Relaxed point defects in LiNbO2 (P63/mmc)

Each is one defect in a periodic cell, named by the atoms that it adds and removes. Nearby atoms may have rearranged, and its site needn't be the most stable one. Unless it was free, the lattice is the bulk crystal's, which may come from another functional.

Nb in place of one Li atom (Li23Nb25O48, charge +4), loosely relaxed in r2SCAN+rVV10:
96
Lattice="8.6912 5.0178 0 0 10.0357 0 0 0 10.3799" pbc="T T T"
O 7.207 5.876 1.171
O 0.004 8.328 1.172
O 1.479 10.886 1.173
O 0 3.344 1.253
O 2.904 3.349 1.262
O 5.795 3.346 1.253
O 1.45 5.845 1.263
O 4.336 5.857 1.262
O 2.897 8.363 1.253
O 5.787 8.37 1.263
O 4.354 10.876 1.263
O 7.244 10.864 1.262
Nb 0 1.685 2.594
Nb 1.449 4.183 2.598
Nb 4.344 4.179 2.598
Nb 7.233 4.176 2.594
Nb 0.002 6.676 2.59
Nb 2.903 6.688 2.599
Nb 5.781 6.698 2.59
Nb 1.463 9.191 2.597
Nb 4.349 9.196 2.599
Nb 7.245 9.203 2.598
Nb 2.909 11.714 2.59
Nb 5.794 11.708 2.598
O 1.443 0.834 3.916
O 2.895 3.337 3.924
O 5.796 3.348 3.928
O 1.444 5.857 3.924
O 4.352 5.854 3.925
O 7.246 5.852 3.916
O 2.893 8.365 3.93
O 5.797 8.358 3.924
O 8.69 8.359 3.928
O 4.34 10.875 3.924
O 7.248 10.878 3.924
O 8.69 13.386 3.916
Li 0 0.001 5.186
Li 1.448 2.509 5.186
Li 4.345 2.509 5.186
Li 0 5.019 5.187
Li 2.896 5.016 5.186
Li 5.793 5.017 5.186
Li 1.448 7.526 5.187
Li 4.346 7.528 5.186
Li 7.243 7.528 5.185
Li 2.898 10.038 5.187
Li 5.795 10.039 5.186
Li 7.243 12.546 5.186
O 2.895 1.671 6.445
O 1.442 4.176 6.449
O 4.351 4.18 6.448
O 0.001 6.695 6.445
O 2.893 6.697 6.448
O 5.797 6.69 6.444
O 4.339 9.201 6.448
O 7.247 9.198 6.448
O 5.797 11.718 6.448
O 0.001 1.669 6.457
O 7.248 4.184 6.457
O 1.445 9.202 6.457
Nb 1.457 0.842 7.779
Nb 2.898 3.348 7.775
Nb 5.779 3.341 7.783
Nb 1.447 5.851 7.775
Nb 4.339 5.858 7.774
Nb 7.228 5.864 7.776
Nb 0 8.353 7.779
Nb 2.91 8.356 7.783
Nb 5.789 8.368 7.774
Nb 8.687 8.379 7.783
Nb 4.348 10.876 7.775
Nb 7.241 10.87 7.775
O 2.895 1.673 9.119
O 1.447 4.19 9.111
O 4.337 4.179 9.111
O 2.904 6.685 9.111
O 5.794 6.692 9.118
O 4.354 9.198 9.111
O 7.24 9.21 9.111
O 5.786 11.706 9.112
O 8.69 11.711 9.119
O 7.21 4.169 9.2
O 8.687 6.727 9.201
O 1.485 9.179 9.203
Nb 0 0.001 10.376
Li 1.544 2.678 10.376
Li 2.897 5.016 10.376
Li 5.6 5.019 10.377
Li 1.547 7.36 10.377
Li 4.346 7.527 10.376
Li 7.143 7.694 10.376
Li 3.089 10.028 10.377
Li 5.791 10.039 10.376
Li 8.69 10.035 10.377
Li 7.15 12.374 10.376
Li 4.345 12.542 10.376

Nb in place of one Li atom (Li23Nb25O48, charge -2), loosely relaxed in r2SCAN+rVV10:
96
Lattice="8.6912 5.0178 0 0 10.0357 0 0 0 10.3799" pbc="T T T"
Li 1.53 7.39 0.004
Li 7.189 7.66 0.008
O 0.068 8.097 1.107
O 1.502 0.939 1.208
O 5.774 3.339 1.243
O 7.158 6.062 1.16
O 2.915 8.363 1.234
O 0.002 3.382 1.255
O 2.911 3.358 1.265
O 1.463 5.812 1.255
O 4.326 5.858 1.252
O 5.768 8.393 1.257
O 7.221 10.837 1.26
O 4.347 10.884 1.253
Nb 7.32 4.238 2.389
Nb 1.435 9.22 2.513
Nb 2.907 1.685 2.602
Nb 1.455 4.189 2.614
Nb 4.361 4.18 2.622
Nb 2.892 6.688 2.603
Nb 5.778 6.697 2.595
Nb 8.69 6.729 2.585
Nb 4.34 9.209 2.604
Nb 7.232 9.205 2.616
Nb 5.793 11.719 2.622
Nb 8.678 11.697 2.594
O 1.442 0.834 3.917
O 7.25 5.838 3.891
O 2.881 8.365 3.937
O 8.678 13.437 3.857
O 2.884 3.343 3.955
O 5.72 3.306 4.001
O 1.443 5.861 3.951
O 4.342 5.861 3.956
O 5.78 8.359 3.954
O 8.686 8.367 3.962
O 4.323 10.863 3.958
O 7.239 10.871 3.959
Li 1.439 2.504 5.188
Li 2.901 5.029 5.189
Li 5.828 4.994 5.179
Li 1.403 7.545 5.213
Li 4.343 7.516 5.19
Li 7.224 7.484 5.225
Li 2.875 10.007 5.168
Li 5.795 10.035 5.191
Li 8.685 10.052 5.197
Li 4.358 12.55 5.181
Li 7.248 12.578 5.19
Li 8.67 15.037 5.197
O 1.447 4.176 6.413
O 4.344 4.18 6.41
O 0.001 6.613 6.378
O 2.896 6.696 6.41
O 5.773 6.695 6.416
O 4.347 9.185 6.41
O 7.246 9.177 6.408
O 2.909 11.71 6.394
O 5.792 11.702 6.407
O 8.686 6.682 6.463
O 1.44 9.194 6.472
O 7.299 14.246 6.538
Nb 0.003 3.36 7.77
Nb 2.898 3.351 7.754
Nb 4.351 5.849 7.765
Nb 1.441 5.871 7.754
Nb 5.807 8.35 7.765
Nb 2.915 8.351 7.774
Nb 1.497 10.899 7.773
Nb 4.357 10.863 7.752
Nb 7.249 10.875 7.754
Nb 5.774 13.363 7.771
Nb 7.305 5.836 7.935
Nb 0.011 8.446 7.975
O 1.455 4.205 9.109
O 4.291 4.173 9.118
O 0.007 6.669 9.14
O 2.909 6.681 9.125
O 4.379 9.19 9.117
O 7.25 9.206 9.126
O 2.934 11.726 9.119
O 5.769 11.66 9.116
O 0.123 1.804 9.181
O 5.786 6.702 9.151
O 1.654 9.244 9.199
O 6.946 4.026 9.286
Nb 8.616 14.982 10.326
Li 4.36 2.519 10.369
Li 1.516 2.606 10.372
Li 0.004 5.025 10.373
Li 2.897 5.013 10.371
Li 5.635 5.019 10.36
Li 4.352 7.535 10.372
Li 5.791 10.033 10.372
Li 3.029 10.059 10.36
Li 7.168 12.401 10.373

Nb in place of one Li atom (Li23Nb25O48, charge -4, atomic moments summing to 1.9 μB), loosely relaxed in r2SCAN+rVV10:
96
Lattice="8.6912 5.0178 0 0 10.0357 0 0 0 10.3799" pbc="T T T"
O 7.136 6.079 1.128
O 0.11 8.128 1.102
O 1.523 0.907 1.192
O 5.793 3.346 1.245
O 2.91 3.365 1.247
O 1.457 5.807 1.245
O 4.313 5.859 1.244
O 2.917 8.348 1.229
O 5.756 8.397 1.246
O 8.684 8.403 1.236
O 7.221 10.838 1.247
O 4.359 10.88 1.243
Nb 7.376 4.259 2.404
Nb 1.456 9.197 2.543
Nb 0.002 1.709 2.57
Nb 2.923 1.694 2.6
Nb 1.444 4.177 2.608
Nb 4.372 4.186 2.624
Nb 2.885 6.682 2.604
Nb 5.772 6.691 2.595
Nb 4.333 9.203 2.603
Nb 7.227 9.198 2.611
Nb 5.804 11.728 2.622
Nb 8.673 11.693 2.592
O 1.452 0.839 3.932
O 7.253 5.855 3.913
O 0.004 8.389 3.904
O 5.725 3.309 4.01
O 2.878 3.353 3.966
O 1.435 5.851 3.954
O 4.327 5.865 3.966
O 2.884 8.353 3.952
O 5.773 8.361 3.955
O 8.674 8.372 3.967
O 4.333 10.855 3.965
O 7.235 10.86 3.964
Li 1.43 2.498 5.184
Li 4.359 2.517 5.181
Li 2.896 5.025 5.188
Li 5.839 5.008 5.189
Li 8.67 5.007 5.21
Li 1.385 7.541 5.227
Li 4.344 7.509 5.196
Li 7.22 7.464 5.236
Li 2.87 10.017 5.173
Li 5.792 10.027 5.187
Li 8.681 10.046 5.197
Li 7.258 12.581 5.191
O 1.453 4.182 6.399
O 4.341 4.176 6.399
O 2.902 6.693 6.395
O 5.745 6.711 6.385
O 8.679 6.687 6.449
O 1.447 9.197 6.446
O 4.348 9.185 6.401
O 7.239 9.184 6.398
O 8.689 11.64 6.371
O 2.919 11.715 6.381
O 5.788 11.694 6.399
O 7.273 4.204 6.492
Nb 1.499 0.874 7.768
Nb 0.002 3.375 7.767
Nb 2.898 3.355 7.753
Nb 4.355 5.844 7.759
Nb 1.445 5.885 7.755
Nb 5.813 8.34 7.761
Nb 2.911 8.351 7.768
Nb 4.355 10.854 7.751
Nb 7.249 10.878 7.753
Nb 5.77 13.357 7.771
Nb 7.314 5.785 7.967
Nb 8.669 13.5 7.966
O 1.466 4.216 9.123
O 4.29 4.172 9.125
O 2.917 6.684 9.135
O 4.381 9.184 9.124
O 7.243 9.211 9.134
O 2.946 11.729 9.126
O 5.764 11.65 9.122
O 0.143 1.821 9.209
O 5.778 6.693 9.158
O 1.648 9.26 9.211
O 8.687 11.697 9.151
O 6.934 14.038 9.33
Nb 8.602 14.997 10.31
Li 1.521 2.601 10.372
Li 0.007 5.029 10.363
Li 2.889 5.008 10.367
Li 5.637 5.016 10.378
Li 1.532 7.402 10.373
Li 4.354 7.527 10.366
Li 7.188 7.661 10.377
Li 5.785 10.032 10.367
Li 3.017 10.057 10.368
Li 7.17 12.405 10.377
Li 4.364 12.554 10.371

Nb in place of one Li atom (Li23Nb25O48, charge +3, atomic moments summing to 0.9 μB), loosely relaxed in r2SCAN+rVV10:
96
Lattice="8.6912 5.0178 0 0 10.0357 0 0 0 10.3799" pbc="T T T"
Li 1.539 7.366 0
Li 3.079 10.034 0.001
O 1.491 0.863 1.207
O 7.208 5.874 1.184
O 8.69 13.33 1.207
O 0.001 3.342 1.254
O 2.907 3.349 1.26
O 5.797 3.347 1.254
O 1.451 5.842 1.262
O 4.337 5.857 1.257
O 2.894 8.365 1.255
O 5.787 8.369 1.258
O 4.357 10.877 1.262
O 7.244 10.862 1.259
Nb 0.004 1.682 2.602
Nb 1.451 4.179 2.599
Nb 4.348 4.181 2.599
Nb 0.004 6.675 2.597
Nb 2.903 6.687 2.599
Nb 5.784 6.696 2.592
Nb 1.463 9.192 2.603
Nb 4.35 9.197 2.599
Nb 7.245 9.2 2.598
Nb 2.912 11.712 2.597
Nb 5.799 11.709 2.599
Nb 7.236 14.209 2.602
O 1.45 0.836 3.928
O 0 3.343 3.933
O 2.899 3.341 3.931
O 5.796 3.346 3.933
O 1.448 5.852 3.931
O 4.351 5.855 3.931
O 7.244 5.853 3.924
O 0.001 8.362 3.927
O 2.895 8.364 3.933
O 5.796 8.358 3.93
O 4.347 10.874 3.93
O 7.247 10.873 3.931
Li 0 0.001 5.186
Li 1.45 2.512 5.186
Li 4.345 2.509 5.186
Li 0 5.019 5.186
Li 2.896 5.018 5.187
Li 5.791 5.019 5.186
Li 1.45 7.525 5.187
Li 4.346 7.527 5.187
Li 7.241 7.53 5.186
Li 2.9 10.036 5.187
Li 5.794 10.037 5.186
Li 7.241 12.543 5.186
O 2.895 1.673 6.44
O 1.444 4.182 6.442
O 4.344 4.18 6.442
O 7.241 4.183 6.446
O -0.001 6.694 6.44
O 2.895 6.697 6.443
O 5.796 6.69 6.44
O 8.69 6.693 6.445
O 1.446 9.202 6.448
O 4.34 9.199 6.442
O 7.244 9.203 6.442
O 5.792 11.713 6.442
Nb 1.454 0.845 7.771
Nb 2.893 3.348 7.774
Nb 5.778 3.342 7.776
Nb 1.447 5.856 7.775
Nb 4.339 5.855 7.773
Nb 7.229 5.864 7.771
Nb 2.905 8.359 7.781
Nb 5.79 8.369 7.773
Nb 8.685 8.379 7.776
Nb 4.344 10.873 7.774
Nb 7.239 10.875 7.774
Nb 8.688 13.373 7.771
O 2.894 1.673 9.118
O 1.446 4.193 9.114
O 4.334 4.177 9.112
O 2.904 6.686 9.115
O 5.796 6.69 9.117
O 4.353 9.197 9.116
O 7.241 9.213 9.112
O 5.784 11.706 9.114
O 8.69 11.712 9.119
O 0.001 1.724 9.166
O 7.2 4.156 9.165
O 1.482 9.181 9.19
Nb -0.001 0.001 10.377
Li 1.538 2.665 10.376
Li -0.001 5.017 10.377
Li 2.896 5.016 10.376
Li 5.61 5.015 10.373
Li 4.346 7.527 10.376
Li 7.152 7.687 10.373
Li 5.793 10.038 10.376
Li 7.156 12.388 10.376
Li 4.345 12.543 10.376

Nb in place of one Li atom (Li23Nb25O48, charge +1, atomic moments summing to 2.7 μB), loosely relaxed in r2SCAN+rVV10:
96
Lattice="8.6912 5.0178 0 0 10.0357 0 0 0 10.3799" pbc="T T T"
O 2.905 3.346 1.26
O 1.447 5.837 1.261
O 4.334 5.852 1.26
O 7.16 5.893 1.26
O 2.891 8.358 1.258
O 5.784 8.361 1.26
O 8.689 8.352 1.258
O 1.529 10.915 1.256
O 4.354 10.87 1.26
O 7.24 10.853 1.26
O 8.686 13.278 1.259
O 5.796 13.376 1.258
Nb 0 1.672 2.606
Nb 1.45 4.172 2.605
Nb 4.347 4.178 2.606
Nb 2.896 6.682 2.605
Nb 5.775 6.691 2.612
Nb 1.453 9.191 2.604
Nb 4.344 9.195 2.605
Nb 7.242 9.191 2.606
Nb 2.913 11.712 2.612
Nb 5.797 11.7 2.606
Nb 8.689 11.681 2.613
Nb 7.235 14.207 2.608
O -0.001 3.334 3.947
O 2.901 3.341 3.947
O 1.446 5.842 3.947
O 7.239 5.849 3.941
O 4.339 5.851 3.949
O 2.891 8.359 3.946
O 5.787 8.358 3.947
O 1.448 10.866 3.941
O 4.348 10.869 3.947
O 7.242 10.859 3.948
O 5.795 13.376 3.947
O 8.69 13.373 3.941
Li 1.451 2.501 5.189
Li 0.002 5.015 5.188
Li 2.897 5.014 5.188
Li 5.793 5.018 5.191
Li 1.443 7.523 5.191
Li 4.345 7.522 5.187
Li 7.241 7.516 5.191
Li -0.001 10.029 5.195
Li 2.898 10.032 5.188
Li 5.795 10.029 5.188
Li 4.347 12.539 5.187
Li 7.249 12.538 5.191
O 0.002 1.665 6.441
O 1.449 4.184 6.427
O 4.343 4.172 6.424
O 0.001 6.691 6.428
O 2.905 6.683 6.425
O 5.801 6.682 6.43
O 1.449 9.194 6.44
O 4.353 9.189 6.425
O 7.246 9.201 6.425
O 2.894 11.701 6.428
O 5.79 11.7 6.425
O 7.247 14.213 6.442
Nb 2.896 3.341 7.768
Nb 4.346 5.844 7.769
Nb 1.451 5.854 7.769
Nb 7.241 5.852 7.781
Nb 2.916 8.348 7.76
Nb 0.003 8.353 7.78
Nb 5.801 8.36 7.769
Nb 8.69 8.381 7.761
Nb 1.455 10.869 7.778
Nb 4.344 10.863 7.768
Nb 7.241 10.869 7.769
Nb 5.774 13.364 7.76
O 0.006 1.787 9.125
O 1.452 4.191 9.112
O 4.335 4.169 9.114
O 0.002 6.689 9.12
O 2.911 6.679 9.114
O 5.799 6.684 9.119
O 1.553 9.139 9.124
O 4.36 9.187 9.113
O 7.244 9.209 9.115
O 2.896 11.701 9.119
O 5.783 11.694 9.113
O 7.14 14.151 9.128
Li 1.507 2.62 10.374
Li 2.901 5.009 10.374
Li 5.67 4.997 10.373
Li 1.52 7.405 10.378
Li 4.351 7.516 10.375
Li 7.182 7.639 10.377
Nb 0 10.03 10.364
Li 3.023 10.02 10.372
Li 5.79 10.029 10.375
Li 8.69 10.036 10.375
Li 7.168 12.429 10.377
Li 4.339 12.534 10.375

Nb in place of one Li atom (Li23Nb25O48, charge -1, atomic moments summing to 0.9 μB), loosely relaxed in r2SCAN+rVV10:
96
Lattice="8.6912 5.0178 0 0 10.0357 0 0 0 10.3799" pbc="T T T"
Li 1.529 7.388 0.006
Li 7.184 7.654 0.01
O 0.093 8.12 1.129
O 1.504 0.907 1.216
O 5.782 3.344 1.24
O 7.164 6.045 1.178
O 2.911 8.362 1.245
O 0.003 3.371 1.255
O 2.908 3.352 1.263
O 1.463 5.812 1.258
O 4.327 5.86 1.255
O 5.771 8.389 1.258
O 7.229 10.843 1.257
O 4.348 10.881 1.253
Nb 7.313 4.237 2.429
Nb 0 1.705 2.592
Nb 2.909 1.684 2.603
Nb 1.455 4.186 2.612
Nb 4.361 4.18 2.615
Nb 2.893 6.687 2.605
Nb 5.778 6.7 2.6
Nb 1.446 9.209 2.551
Nb 4.344 9.207 2.605
Nb 7.237 9.203 2.613
Nb 5.798 11.717 2.614
Nb 8.68 11.694 2.599
O 1.447 0.836 3.928
O 7.247 5.844 3.901
O 2.885 8.365 3.938
O 8.677 13.424 3.879
O 2.892 3.344 3.953
O 1.443 5.861 3.953
O 4.342 5.859 3.954
O 5.783 8.361 3.955
O 8.69 8.368 3.958
O 4.33 10.866 3.954
O 7.241 10.868 3.959
O 5.743 13.35 3.978
Li 1.445 2.51 5.184
Li 2.903 5.026 5.188
Li 5.824 4.989 5.166
Li 1.409 7.538 5.209
Li 4.349 7.514 5.192
Li 7.232 7.5 5.209
Li 2.885 10.021 5.171
Li 5.796 10.037 5.188
Li 8.685 10.061 5.2
Li 4.363 12.552 5.177
Li 7.243 12.573 5.179
Li 8.677 15.041 5.184
O 2.904 1.676 6.404
O 1.445 4.186 6.421
O 4.35 4.18 6.418
O 2.899 6.691 6.422
O 5.795 6.679 6.434
O 8.69 6.692 6.443
O 4.351 9.184 6.418
O 7.244 9.187 6.421
O 5.791 11.704 6.413
O 8.685 11.675 6.412
O 1.449 9.194 6.453
O 7.291 14.235 6.494
Nb 0.003 3.361 7.771
Nb 2.897 3.351 7.758
Nb 4.346 5.845 7.77
Nb 1.44 5.868 7.764
Nb 2.915 8.356 7.773
Nb 5.803 8.356 7.77
Nb 1.486 10.892 7.767
Nb 4.351 10.867 7.758
Nb 7.24 10.88 7.764
Nb 5.785 13.365 7.773
Nb 7.281 5.848 7.852
Nb 0.02 8.438 7.906
O 2.918 1.685 9.117
O 1.449 4.198 9.11
O 4.294 4.17 9.118
O 0.005 6.684 9.134
O 2.908 6.681 9.122
O 5.791 6.696 9.134
O 4.371 9.19 9.116
O 7.246 9.208 9.123
O 5.766 11.673 9.119
O 0.067 1.768 9.162
O 1.614 9.231 9.177
O 6.974 4.077 9.269
Li 4.353 2.515 10.373
Li 1.503 2.595 10.372
Li 0.003 5.026 10.378
Li 2.891 5.006 10.377
Li 5.629 5.016 10.366
Li 4.352 7.533 10.376
Li 3.02 10.05 10.362
Li 5.789 10.036 10.376
Li 7.167 12.413 10.373
Nb 8.617 14.971 10.369

Nb in place of one Li atom (Li23Nb25O48, charge -3, atomic moments summing to 1 μB), loosely relaxed in r2SCAN+rVV10:
96
Lattice="8.6912 5.0178 0 0 10.0357 0 0 0 10.3799" pbc="T T T"
Li 1.521 2.599 0.005
Li 5.638 5.009 0.002
Li 1.539 7.397 0.01
Li 7.183 7.668 0.013
Li 7.165 12.41 0.009
O 7.144 6.075 1.127
O 0.112 8.136 1.1
O 1.512 0.898 1.187
O 5.797 3.349 1.238
O 2.909 3.365 1.244
O 1.457 5.807 1.244
O 4.314 5.862 1.24
O 2.915 8.351 1.228
O 5.756 8.398 1.245
O 8.684 8.4 1.236
O 7.223 10.839 1.245
O 4.357 10.881 1.241
Nb 7.378 4.261 2.41
Nb 0.001 1.71 2.576
Nb 2.92 1.693 2.598
Nb 1.445 4.175 2.608
Nb 4.373 4.19 2.62
Nb 2.885 6.684 2.603
Nb 5.771 6.69 2.596
Nb 1.457 9.195 2.552
Nb 4.33 9.205 2.602
Nb 7.227 9.198 2.61
Nb 5.807 11.729 2.619
Nb 8.672 11.694 2.592
O 1.451 0.838 3.939
O 7.251 5.854 3.922
O 0.002 8.389 3.913
O 5.741 3.319 4.003
O 2.882 3.353 3.964
O 1.436 5.85 3.952
O 4.325 5.865 3.966
O 2.882 8.354 3.955
O 5.772 8.363 3.953
O 8.674 8.372 3.968
O 4.334 10.86 3.962
O 7.235 10.859 3.962
Li 1.435 2.499 5.176
Li 4.364 2.522 5.171
Li 2.898 5.026 5.178
Li 5.839 5.015 5.181
Li 8.67 5.006 5.205
Li 1.382 7.535 5.216
Li 4.338 7.512 5.184
Li 7.212 7.466 5.224
Li 2.871 10.021 5.163
Li 5.791 10.03 5.178
Li 8.679 10.04 5.185
Li 7.262 12.576 5.186
O 1.446 4.174 6.412
O 4.343 4.181 6.406
O -0.001 6.6 6.37
O 2.885 6.697 6.41
O 5.731 6.721 6.387
O 4.341 9.192 6.407
O 7.242 9.175 6.405
O 2.909 11.714 6.39
O 5.791 11.703 6.404
O 8.682 6.678 6.475
O 1.44 9.193 6.476
O 7.304 14.25 6.555
Nb 4.354 10.865 7.749
Nb 2.898 3.35 7.751
Nb 0 3.36 7.769
Nb 1.435 5.869 7.752
Nb 4.353 5.854 7.758
Nb 5.802 8.344 7.757
Nb 2.915 8.354 7.771
Nb 1.502 10.9 7.773
Nb 7.249 10.872 7.752
Nb 5.771 13.364 7.769
Nb 7.316 5.825 7.976
Nb 0.012 8.438 7.976
O 1.456 4.21 9.104
O 4.291 4.176 9.114
O 0.006 6.666 9.141
O 2.905 6.683 9.121
O 5.779 6.703 9.15
O 4.374 9.19 9.112
O 7.244 9.206 9.123
O 2.939 11.728 9.118
O 5.767 11.657 9.111
O 0.145 1.824 9.195
O 1.648 9.245 9.194
O 6.945 14.037 9.298
Nb 8.601 14.996 10.297
Li 4.366 2.521 10.377
Li 0.004 5.025 10.375
Li 2.891 5.007 10.374
Li 4.354 7.529 10.376
Li 5.785 10.036 10.374
Li 3.016 10.055 10.375

Nb in place of one O atom (Li24Nb25O47, charge +1), loosely relaxed in r2SCAN+rVV10:
96
Lattice="8.6912 5.0178 0 0 10.0357 0 0 0 10.3799" pbc="T T T"
O 0.005 3.344 1.267
O 2.906 3.347 1.255
O 1.457 5.839 1.251
O 4.365 5.862 1.251
O 7.247 5.853 1.268
O 0.005 8.359 1.256
O 2.892 8.366 1.252
O 5.8 8.361 1.259
O 1.456 10.87 1.263
O 4.343 10.878 1.251
O 7.247 10.855 1.251
O 5.814 13.385 1.252
Nb 0.01 1.669 2.584
Nb 1.463 4.179 2.597
Nb 4.374 4.193 2.571
Nb 0.006 6.665 2.573
Nb 2.908 6.688 2.579
Nb 5.799 6.695 2.602
Nb 1.452 9.193 2.596
Nb 4.337 9.207 2.575
Nb 7.244 9.197 2.601
Nb 2.908 11.713 2.594
Nb 5.804 11.705 2.578
Nb 7.256 14.21 2.599
O 2.977 3.384 3.892
O 1.465 5.847 3.926
O 4.353 5.862 3.93
O 0.009 8.279 3.895
O 2.893 8.357 3.928
O 5.734 8.401 3.903
O 4.351 10.882 3.927
O 7.241 10.864 3.929
O 5.811 13.373 3.927
O 1.442 0.846 3.99
O 0.013 3.315 4.001
O 7.279 5.865 4.006
Li 0 5.021 5.221
Li 5.785 5.016 5.222
Li 2.981 5.142 5.205
Li 1.506 7.402 5.204
Li 4.206 7.539 5.208
Li 2.904 10.029 5.223
Li 5.713 10.143 5.208
Li 7.176 12.403 5.207
Li 4.488 12.555 5.204
Li 2.106 2.906 5.302
Li 6.608 7.884 5.315
Li 8.661 14.29 5.308
Nb 0.039 1.658 5.625
O 1.48 4.224 6.439
O 2.891 6.693 6.45
O 5.727 6.704 6.44
O 1.451 9.153 6.437
O 7.195 9.242 6.439
O 2.935 11.723 6.438
O 7.215 14.159 6.442
O 4.334 4.178 6.453
O 4.34 9.198 6.455
O 5.787 11.707 6.45
O 8.685 11.713 6.454
Nb 2.902 3.355 7.821
Nb 7.222 5.847 7.782
Nb 1.447 5.858 7.809
Nb 4.332 5.857 7.808
Nb 2.888 8.358 7.809
Nb 5.77 8.373 7.819
Nb 8.682 8.381 7.786
Nb 1.456 10.862 7.798
Nb 4.343 10.876 7.809
Nb 7.229 10.874 7.809
Nb 5.785 13.374 7.81
Nb 8.682 13.365 7.822
O 8.683 6.691 9.118
O 2.914 1.703 9.154
O 1.478 4.183 9.154
O 4.352 4.188 9.151
O 2.892 6.691 9.156
O 5.772 6.719 9.151
O 1.427 9.164 9.155
O 4.328 9.205 9.15
O 7.203 9.199 9.152
O 5.788 11.707 9.156
O 8.686 11.693 9.151
O 7.253 14.187 9.153
Li 1.452 2.512 10.361
Li 4.34 2.506 10.371
Li 2.89 5.013 10.371
Li 5.81 5.028 10.357
Li 1.448 7.531 10.372
Li 4.354 7.521 10.372
Li 7.237 7.527 10.359
Li 2.887 10.04 10.36
Li 5.801 10.03 10.373
Li 8.69 10.018 10.359
Li 7.242 12.553 10.371
Li 8.687 15.048 10.362

Nb in place of one O atom (Li24Nb25O47, charge +3, atomic moments summing to 1.8 μB), loosely relaxed in r2SCAN+rVV10:
96
Lattice="8.6912 5.0178 0 0 10.0357 0 0 0 10.3799" pbc="T T T"
Li 1.445 2.545 0.003
Li 8.658 5.004 0.002
Li 7.22 7.539 0
O 2.966 3.329 1.232
O 0.048 8.31 1.231
O 2.974 8.309 1.226
O 1.518 10.831 1.207
O 4.43 10.832 1.227
O 0.055 3.317 1.274
O 1.51 5.803 1.253
O 4.43 5.832 1.263
O 7.294 5.819 1.273
O 5.874 8.316 1.274
O 7.304 10.809 1.263
O 5.868 13.352 1.253
Nb 0.082 1.624 2.541
Nb 1.528 9.133 2.522
Nb 2.992 11.671 2.523
Nb 1.528 4.142 2.583
Nb 4.432 4.159 2.564
Nb 0.063 6.626 2.564
Nb 2.969 6.649 2.57
Nb 5.868 6.659 2.619
Nb 4.411 9.162 2.564
Nb 7.306 9.151 2.619
Nb 5.866 11.665 2.571
Nb 7.316 14.166 2.582
O 1.594 10.785 3.826
O 3.034 3.313 3.856
O 1.525 5.805 3.92
O 4.414 5.829 3.928
O 0.096 8.259 3.856
O 2.948 8.328 3.895
O 5.816 8.35 3.936
O 4.401 10.845 3.895
O 7.299 10.825 3.929
O 5.874 13.339 3.919
O 0.13 3.204 4.033
O 7.429 5.811 4.032
Li 1.472 7.45 5.149
Li 3.003 9.974 5.127
Li 4.424 12.563 5.149
Li 1.992 3.243 5.239
Li 5.752 5.023 5.235
Li 3.042 5.285 5.199
Li 4.301 7.567 5.198
Li 5.737 10.054 5.198
Li 8.665 10.071 5.236
Li 7.084 12.288 5.199
Li 8.328 14.217 5.237
Li 6.862 7.746 5.314
Nb 0.47 1.402 5.443
O 2.651 1.738 6.398
O 2.829 6.751 6.443
O 4.276 9.24 6.437
O 1.27 9.38 6.398
O 5.708 11.738 6.443
O 4.245 4.216 6.451
O 7.107 4.193 6.506
O 1.37 4.294 6.507
O 5.713 6.726 6.461
O 7.171 9.252 6.462
O 8.612 11.779 6.452
Nb 2.807 3.396 7.823
Nb 5.695 3.374 7.812
Nb 1.374 5.925 7.813
Nb 4.27 5.898 7.8
Nb 7.163 5.896 7.814
Nb 2.821 8.418 7.775
Nb 5.719 8.406 7.799
Nb 8.615 8.413 7.815
Nb 4.261 10.911 7.775
Nb 7.167 10.917 7.8
Nb 8.602 13.434 7.823
Nb 1.369 0.882 7.934
O 4.273 4.226 9.134
O 2.836 6.748 9.123
O 5.716 6.74 9.134
O 4.272 9.243 9.107
O 7.16 9.243 9.135
O 5.714 11.734 9.123
O 8.617 11.751 9.134
O 2.871 1.731 9.165
O 1.386 4.24 9.156
O 7.161 4.207 9.155
O 8.594 6.746 9.182
O 1.386 9.194 9.165
Li 4.344 2.512 10.357
Li 2.884 5.016 10.369
Li 5.789 5.032 10.374
Li 1.446 7.527 10.357
Li 4.341 7.517 10.366
Li 2.915 10.026 10.36
Li 5.8 10.044 10.366
Li 8.676 10.032 10.375
Li 7.237 12.557 10.369
